Relaxed structures: I4/mmm ZrAl3(001) on Fm-3m Na2Se(111)

6 cells of ZrAl3(001) on 5 of Na2Se(111), with [100] along [1-21]; the film is strained by +3.3% and −0.6% in the plane and −0.6% along its normal. The learned potential PET-MAD placed the film on the substrate, for up to three pairs of terminations. DFT then relaxed up to 6 Å on each side of the interface, with the rest of the substrate held and the rest of the film rigid, and the same atoms of each slab alone.

The interface (72 Al, 50 Na, 25 Se and 24 Zr atoms), relaxed in r2SCAN+rVV10:
171
Lattice="0 8.2494 0 -11.9069 -4.1247 0 0 0 48" pbc="T T F"
Na -9.521 -2.748 6.803
Na -11.903 1.377 6.803
Na -7.14 1.377 6.803
Na -2.377 1.377 6.803
Na -4.758 5.501 6.803
Se -11.9 -1.374 7.674
Se -7.138 -1.374 7.674
Se -9.519 2.751 7.674
Se -4.756 2.751 7.674
Se -2.375 6.876 7.674
Na -11.897 -4.118 8.696
Na -9.516 0.006 8.696
Na -4.753 0.006 8.696
Na -7.134 4.131 8.696
Na -2.372 4.131 8.696
Na -7.149 -1.378 10.622
Na -9.531 2.747 10.622
Na -4.768 2.747 10.622
Na -0.005 2.747 10.622
Na -2.387 6.872 10.622
Se -9.525 0 11.597
Se -4.763 0 11.597
Se 0 0 11.597
Se -7.144 4.125 11.597
Se -2.381 4.125 11.597
Na -9.525 -2.75 12.57
Na -7.144 1.375 12.57
Na -2.381 1.375 12.57
Na -4.763 5.5 12.57
Na 0 5.5 12.57
Na -9.525 0 14.514
Na -4.763 0 14.514
Na 0 0 14.514
Na -7.144 4.125 14.514
Na -2.381 4.125 14.514
Se -9.525 -2.75 15.486
Se -7.144 1.375 15.486
Se -2.381 1.375 15.486
Se -4.763 5.5 15.486
Se 0 5.5 15.486
Na -7.144 -1.375 16.458
Na -9.525 2.75 16.458
Na -4.763 2.75 16.458
Na 0 2.75 16.458
Na -2.381 6.875 16.458
Na -9.525 -2.75 18.403
Na -7.144 1.375 18.403
Na -2.381 1.375 18.403
Na -4.763 5.5 18.403
Na 0 5.5 18.403
Se -7.144 -1.375 19.375
Se -9.525 2.75 19.375
Se -4.763 2.75 19.375
Se 0 2.75 19.375
Se -2.381 6.875 19.375
Na -9.539 -0.002 20.341
Na -4.787 0 20.315
Na -11.904 4.124 20.285
Na -7.12 4.123 20.326
Na -2.373 4.122 20.339
Na -7.167 -1.377 22.284
Na -4.749 2.746 22.288
Na -0.007 2.746 22.292
Na -9.512 2.766 22.261
Na -2.398 6.895 22.253
Se -11.9 -4.121 23.137
Se -4.848 0.003 23.197
Se -7.058 4.126 23.227
Se -9.591 0.001 23.287
Se -2.344 4.127 23.29
Na -9.504 -2.72 23.9
Na -7.194 1.418 23.888
Na -2.407 1.405 23.903
Na -4.721 5.553 23.884
Na -0.012 5.568 23.877
Zr -9.981 -0.205 26.404
Zr -2.09 3.919 26.388
Al -4.055 1.855 26.526
Al -0.084 1.862 26.453
Zr -6.092 3.899 26.521
Al -8.023 -2.271 26.552
Zr -5.99 -0.227 26.561
Al -8.032 1.837 26.644
Zr -2.043 -0.243 26.681
Zr -10.048 3.883 26.663
Al -0.09 5.937 26.703
Al -4.053 5.952 26.668
Al -10.017 -2.263 28.548
Al -8.033 -0.236 28.547
Al -2.066 1.865 28.547
Al -4.05 3.882 28.539
Al -0.088 3.87 28.527
Al -4.061 -0.213 28.589
Al -10.006 1.807 28.588
Al -6.032 1.838 28.557
Al -8.019 3.908 28.578
Al -2.075 5.927 28.595
Al -6.051 5.956 28.565
Al -0.086 8.043 28.616
Zr -10.009 -0.234 30.607
Zr -6.04 -0.228 30.596
Zr -2.072 -0.223 30.597
Zr -10.007 3.9 30.597
Zr -6.042 3.894 30.597
Zr -2.073 3.889 30.61
Al -8.024 -2.288 30.731
Al -8.023 1.83 30.73
Al -4.057 1.837 30.731
Al -0.086 1.84 30.738
Al -4.059 5.953 30.733
Al -0.087 5.951 30.733
Al -10.01 -2.292 32.844
Al -10.01 1.832 32.844
Al -6.041 1.832 32.844
Al -2.072 1.832 32.844
Al -6.041 5.957 32.844
Al -2.072 5.957 32.844
Al -8.025 -0.23 32.858
Al -4.056 -0.23 32.858
Al -8.025 3.894 32.858
Al -4.056 3.894 32.858
Al -0.087 3.894 32.858
Al -0.087 8.019 32.858
Al -10.01 -0.231 34.974
Al -6.041 -0.231 34.974
Al -2.072 -0.231 34.974
Al -10.01 3.894 34.974
Al -6.041 3.894 34.974
Al -2.072 3.894 34.974
Zr -8.025 -2.293 35.099
Zr -8.025 1.831 35.099
Zr -4.056 1.831 35.099
Zr -0.087 1.831 35.099
Zr -4.056 5.956 35.099
Zr -0.087 5.956 35.099
Al -10.013 -2.293 37.1
Al -8.03 -0.231 37.097
Al -4.061 -0.231 37.097
Al -10.013 1.831 37.1
Al -6.044 1.831 37.1
Al -2.075 1.831 37.1
Al -8.03 3.894 37.097
Al -4.061 3.894 37.097
Al -0.092 3.894 37.097
Al -6.044 5.956 37.1
Al -2.075 5.956 37.1
Al -0.092 8.019 37.097
Zr -8.029 -2.294 39.117
Zr -8.029 1.83 39.117
Zr -4.06 1.83 39.117
Zr -0.091 1.83 39.117
Zr -4.06 5.955 39.117
Zr -0.091 5.955 39.117
Al -10.015 -0.231 39.218
Al -6.046 -0.231 39.218
Al -2.077 -0.231 39.218
Al -10.015 3.894 39.218
Al -6.046 3.894 39.218
Al -2.077 3.894 39.218
Al -10.016 -2.293 41.304
Al -8.028 -0.231 41.29
Al -4.059 -0.231 41.29
Al -10.016 1.832 41.304
Al -6.047 1.832 41.304
Al -2.078 1.832 41.304
Al -8.028 3.893 41.29
Al -4.059 3.893 41.29
Al -0.09 3.893 41.29
Al -6.047 5.956 41.304
Al -2.078 5.956 41.304
Al -0.09 8.018 41.29

The strained slab of I4/mmm ZrAl3(001) alone (72 Al and 24 Zr atoms), relaxed in r2SCAN+rVV10:
96
Lattice="0 8.2494 0 -11.9069 -4.1247 0 0 0 28" pbc="T T F"
Al -8.025 -2.296 6.571
Al -8.025 1.828 6.57
Al -4.056 1.828 6.569
Al -0.087 1.828 6.57
Al -4.056 5.953 6.57
Al -0.087 5.953 6.57
Zr -10.01 -0.234 6.744
Zr -6.04 -0.234 6.744
Zr -2.072 -0.234 6.744
Zr -10.009 3.89 6.744
Zr -6.041 3.89 6.744
Zr -2.072 3.89 6.744
Al -10.01 -2.297 8.682
Al -8.025 -0.235 8.691
Al -4.056 -0.235 8.691
Al -10.01 1.828 8.682
Al -6.041 1.828 8.682
Al -2.072 1.828 8.682
Al -8.025 3.89 8.691
Al -4.056 3.89 8.691
Al -0.087 3.89 8.691
Al -6.041 5.953 8.682
Al -2.072 5.953 8.682
Al -0.087 8.015 8.691
Zr -10.01 -0.234 10.713
Zr -6.041 -0.234 10.713
Zr -2.072 -0.234 10.713
Zr -10.01 3.891 10.713
Zr -6.041 3.891 10.713
Zr -2.072 3.891 10.713
Al -8.025 -2.296 10.837
Al -8.025 1.828 10.837
Al -4.056 1.828 10.837
Al -0.087 1.828 10.837
Al -4.056 5.953 10.837
Al -0.087 5.953 10.837
Al -10.009 -2.296 12.956
Al -8.025 -0.233 12.971
Al -4.056 -0.234 12.971
Al -10.009 1.829 12.956
Al -6.04 1.829 12.956
Al -2.071 1.829 12.956
Al -8.025 3.891 12.971
Al -4.056 3.891 12.971
Al -0.087 3.891 12.971
Al -6.04 5.954 12.956
Al -2.071 5.954 12.956
Al -0.087 8.016 12.971
Al -10.009 -0.234 15.086
Al -6.04 -0.234 15.086
Al -2.071 -0.234 15.086
Al -10.009 3.891 15.086
Al -6.04 3.891 15.086
Al -2.071 3.891 15.086
Zr -8.025 -2.296 15.211
Zr -8.025 1.828 15.211
Zr -4.056 1.828 15.211
Zr -0.087 1.828 15.211
Zr -4.056 5.953 15.211
Zr -0.087 5.953 15.211
Al -10.012 -2.296 17.213
Al -8.029 -0.234 17.209
Al -4.06 -0.234 17.209
Al -10.012 1.828 17.213
Al -6.043 1.828 17.213
Al -2.074 1.828 17.213
Al -8.029 3.891 17.209
Al -4.06 3.891 17.209
Al -0.091 3.891 17.209
Al -6.043 5.953 17.213
Al -2.074 5.953 17.213
Al -0.091 8.016 17.209
Zr -8.028 -2.297 19.229
Zr -8.028 1.827 19.229
Zr -4.059 1.827 19.229
Zr -0.09 1.827 19.229
Zr -4.059 5.952 19.229
Zr -0.09 5.952 19.229
Al -10.014 -0.234 19.331
Al -6.045 -0.234 19.331
Al -2.076 -0.234 19.331
Al -10.014 3.891 19.331
Al -6.045 3.891 19.331
Al -2.076 3.891 19.331
Al -10.015 -2.296 21.416
Al -8.027 -0.234 21.402
Al -4.058 -0.234 21.402
Al -10.015 1.829 21.416
Al -6.046 1.829 21.416
Al -2.077 1.829 21.416
Al -8.027 3.89 21.402
Al -4.058 3.89 21.402
Al -0.089 3.89 21.402
Al -6.046 5.953 21.416
Al -2.077 5.953 21.416
Al -0.089 8.015 21.402

The interface (72 Al, 50 Na, 25 Se and 24 Zr atoms), relaxed in r2SCAN+rVV10:
171
Lattice="0 8.2494 0 -11.9069 -4.1247 0 0 0 48" pbc="T T F"
Na -9.521 -2.748 6.523
Na -11.903 1.377 6.523
Na -7.14 1.377 6.523
Na -2.377 1.377 6.523
Na -4.758 5.501 6.523
Se -11.9 -1.374 7.394
Se -7.138 -1.374 7.394
Se -9.519 2.751 7.394
Se -4.756 2.751 7.394
Se -2.375 6.876 7.394
Na -11.897 -4.118 8.416
Na -9.516 0.006 8.416
Na -4.753 0.006 8.416
Na -7.134 4.131 8.416
Na -2.372 4.131 8.416
Na -7.149 -1.378 10.342
Na -9.531 2.747 10.342
Na -4.768 2.747 10.342
Na -0.005 2.747 10.342
Na -2.387 6.872 10.342
Se -9.525 0 11.317
Se -4.763 0 11.317
Se 0 0 11.317
Se -7.144 4.125 11.317
Se -2.381 4.125 11.317
Na -9.525 -2.75 12.29
Na -7.144 1.375 12.29
Na -2.381 1.375 12.29
Na -4.763 5.5 12.29
Na 0 5.5 12.29
Na -9.525 0 14.234
Na -4.763 0 14.234
Na 0 0 14.234
Na -7.144 4.125 14.234
Na -2.381 4.125 14.234
Se -9.525 -2.75 15.206
Se -7.144 1.375 15.206
Se -2.381 1.375 15.206
Se -4.763 5.5 15.206
Se 0 5.5 15.206
Na -7.144 -1.375 16.178
Na -9.525 2.75 16.178
Na -4.763 2.75 16.178
Na 0 2.75 16.178
Na -2.381 6.875 16.178
Na -9.525 -2.75 18.123
Na -7.144 1.375 18.123
Na -2.381 1.375 18.123
Na -4.763 5.5 18.123
Na 0 5.5 18.123
Se -7.144 -1.375 19.095
Se -9.525 2.75 19.095
Se -4.763 2.75 19.095
Se 0 2.75 19.095
Se -2.381 6.875 19.095
Na -7.143 4.12 19.89
Na -9.532 -0.002 20.045
Na -4.755 -0.002 20.043
Na -11.906 -4.123 20.07
Na -2.382 4.125 20.076
Na -0.032 2.755 21.994
Na -2.351 6.881 21.994
Na -7.145 -1.4 22.091
Na -9.512 2.753 22.104
Na -4.777 2.754 22.105
Se -9.522 -0.003 22.87
Se -4.766 -0.001 22.863
Se -11.905 4.117 22.953
Se -2.383 4.116 22.971
Se -7.138 4.094 23.712
Na -9.73 -2.626 23.935
Na -11.845 1.378 23.888
Na -2.439 1.372 23.893
Na -4.569 5.627 23.925
Na -7.139 1.21 23.966
Al -7.106 3.98 26.299
Al -3.109 3.896 26.648
Al -7.096 -0.254 26.704
Al -11.063 -0.243 26.711
Al -3.129 -0.241 26.714
Al -9.084 1.783 26.68
Al -5.112 1.78 26.675
Al -1.114 1.833 26.744
Al -11.087 3.881 26.66
Al -1.173 5.964 26.749
Al -9.067 -2.221 26.798
Al -5.128 6.028 26.799
Al -7.098 1.816 28.74
Al -11.056 -2.29 28.803
Al -7.096 -2.262 28.798
Zr -1.137 -0.228 28.845
Al -11.066 1.835 28.779
Al -3.129 1.836 28.776
Zr -9.057 3.888 28.762
Zr -5.137 3.89 28.759
Zr -1.151 3.897 28.839
Al -3.137 5.962 28.802
Zr -9.088 -0.211 28.862
Zr -5.105 -0.211 28.862
Al -7.096 3.899 30.842
Al -9.078 -2.297 30.88
Al -11.071 -0.228 30.884
Al -7.097 -0.222 30.883
Al -3.124 -0.223 30.884
Al -9.079 1.848 30.876
Al -5.115 1.848 30.875
Al -1.144 1.836 30.887
Al -11.051 3.901 30.863
Al -3.142 3.896 30.862
Al -5.114 5.953 30.88
Al -1.144 5.961 30.887
Zr -9.082 -0.225 32.887
Zr -5.112 -0.225 32.887
Zr -1.143 -0.225 32.887
Zr -9.082 3.9 32.887
Zr -5.112 3.9 32.887
Zr -1.143 3.9 32.887
Al -11.066 -2.287 33.01
Al -7.097 -2.287 33.01
Al -11.066 1.838 33.01
Al -7.097 1.838 33.01
Al -3.128 1.838 33.01
Al -3.128 5.962 33.01
Al -9.081 -2.286 35.127
Al -11.066 -0.224 35.142
Al -7.097 -0.224 35.142
Al -3.128 -0.224 35.142
Al -9.081 1.838 35.127
Al -5.112 1.838 35.127
Al -1.143 1.838 35.127
Al -11.066 3.9 35.142
Al -7.097 3.9 35.142
Al -3.128 3.9 35.142
Al -5.112 5.963 35.127
Al -1.143 5.963 35.127
Al -9.079 -0.227 37.212
Al -5.11 -0.227 37.212
Al -1.141 -0.227 37.212
Al -9.079 3.898 37.212
Al -5.11 3.898 37.212
Al -1.141 3.898 37.212
Zr -11.062 -2.29 37.38
Zr -7.093 -2.29 37.38
Zr -11.062 1.835 37.38
Zr -7.093 1.835 37.38
Zr -3.124 1.835 37.38
Zr -3.124 5.96 37.38
Al -9.081 -2.286 39.384
Al -11.066 -0.225 39.391
Al -7.098 -0.225 39.391
Al -3.128 -0.225 39.391
Al -9.081 1.839 39.384
Al -5.112 1.839 39.384
Al -1.143 1.839 39.384
Al -11.066 3.899 39.391
Al -7.098 3.899 39.391
Al -3.128 3.899 39.391
Al -5.112 5.963 39.384
Al -1.143 5.963 39.384
Zr -11.067 -2.29 41.331
Zr -7.098 -2.29 41.331
Zr -11.067 1.834 41.331
Zr -7.098 1.834 41.331
Zr -3.129 1.834 41.331
Zr -3.129 5.959 41.331
Al -9.084 -0.224 41.517
Al -5.115 -0.224 41.517
Al -1.146 -0.224 41.517
Al -9.084 3.9 41.517
Al -5.115 3.9 41.517
Al -1.146 3.9 41.517

The strained slab of I4/mmm ZrAl3(001) alone (72 Al and 24 Zr atoms), relaxed in r2SCAN+rVV10:
96
Lattice="0 8.2494 0 -11.9069 -4.1247 0 0 0 28" pbc="T T F"
Al -9.073 -2.29 6.605
Al -11.057 -0.228 6.61
Al -7.088 -0.228 6.61
Al -3.119 -0.228 6.61
Al -9.073 1.834 6.605
Al -5.104 1.834 6.605
Al -1.135 1.834 6.605
Al -11.057 3.897 6.61
Al -7.088 3.897 6.61
Al -3.119 3.897 6.61
Al -5.104 5.959 6.605
Al -1.135 5.959 6.605
Al -11.057 -2.29 8.692
Al -7.088 -2.29 8.692
Zr -9.072 -0.228 8.726
Zr -5.103 -0.228 8.726
Zr -1.134 -0.228 8.726
Al -11.057 1.834 8.692
Al -7.088 1.834 8.692
Al -3.119 1.834 8.692
Zr -9.072 3.897 8.726
Zr -5.103 3.897 8.726
Zr -1.134 3.897 8.726
Al -3.119 5.959 8.692
Al -9.072 -2.29 10.784
Al -11.057 -0.228 10.777
Al -7.088 -0.228 10.777
Al -3.119 -0.228 10.777
Al -9.072 1.834 10.784
Al -5.103 1.834 10.784
Al -1.134 1.834 10.784
Al -11.057 3.897 10.777
Al -7.088 3.897 10.777
Al -3.119 3.897 10.777
Al -5.103 5.959 10.784
Al -1.134 5.959 10.784
Zr -9.072 -0.228 12.788
Zr -5.103 -0.228 12.788
Zr -1.134 -0.228 12.788
Zr -9.072 3.897 12.788
Zr -5.103 3.897 12.788
Zr -1.134 3.897 12.788
Al -11.056 -2.29 12.911
Al -7.087 -2.29 12.911
Al -11.056 1.835 12.911
Al -7.087 1.835 12.911
Al -3.118 1.835 12.911
Al -3.118 5.959 12.911
Al -9.072 -2.289 15.028
Al -11.056 -0.227 15.043
Al -7.087 -0.227 15.043
Al -3.118 -0.227 15.043
Al -9.072 1.835 15.028
Al -5.103 1.835 15.028
Al -1.134 1.835 15.028
Al -11.056 3.897 15.043
Al -7.087 3.897 15.043
Al -3.118 3.897 15.043
Al -5.103 5.96 15.028
Al -1.134 5.96 15.028
Al -9.069 -0.23 17.113
Al -5.1 -0.23 17.113
Al -1.131 -0.23 17.113
Al -9.069 3.895 17.113
Al -5.1 3.895 17.113
Al -1.131 3.895 17.113
Zr -11.053 -2.293 17.281
Zr -7.084 -2.293 17.281
Zr -11.053 1.832 17.281
Zr -7.084 1.832 17.281
Zr -3.115 1.832 17.281
Zr -3.115 5.957 17.281
Al -9.071 -2.289 19.285
Al -11.057 -0.228 19.292
Al -7.088 -0.228 19.292
Al -3.119 -0.228 19.292
Al -9.071 1.836 19.285
Al -5.102 1.836 19.285
Al -1.133 1.836 19.285
Al -11.057 3.896 19.292
Al -7.088 3.896 19.292
Al -3.119 3.896 19.292
Al -5.102 5.96 19.285
Al -1.133 5.96 19.285
Zr -11.057 -2.293 21.233
Zr -7.088 -2.293 21.233
Zr -11.057 1.831 21.233
Zr -7.088 1.831 21.233
Zr -3.12 1.831 21.233
Zr -3.12 5.956 21.233
Al -9.074 -0.227 21.418
Al -5.105 -0.227 21.418
Al -1.136 -0.227 21.418
Al -9.074 3.897 21.418
Al -5.105 3.897 21.418
Al -1.136 3.897 21.418
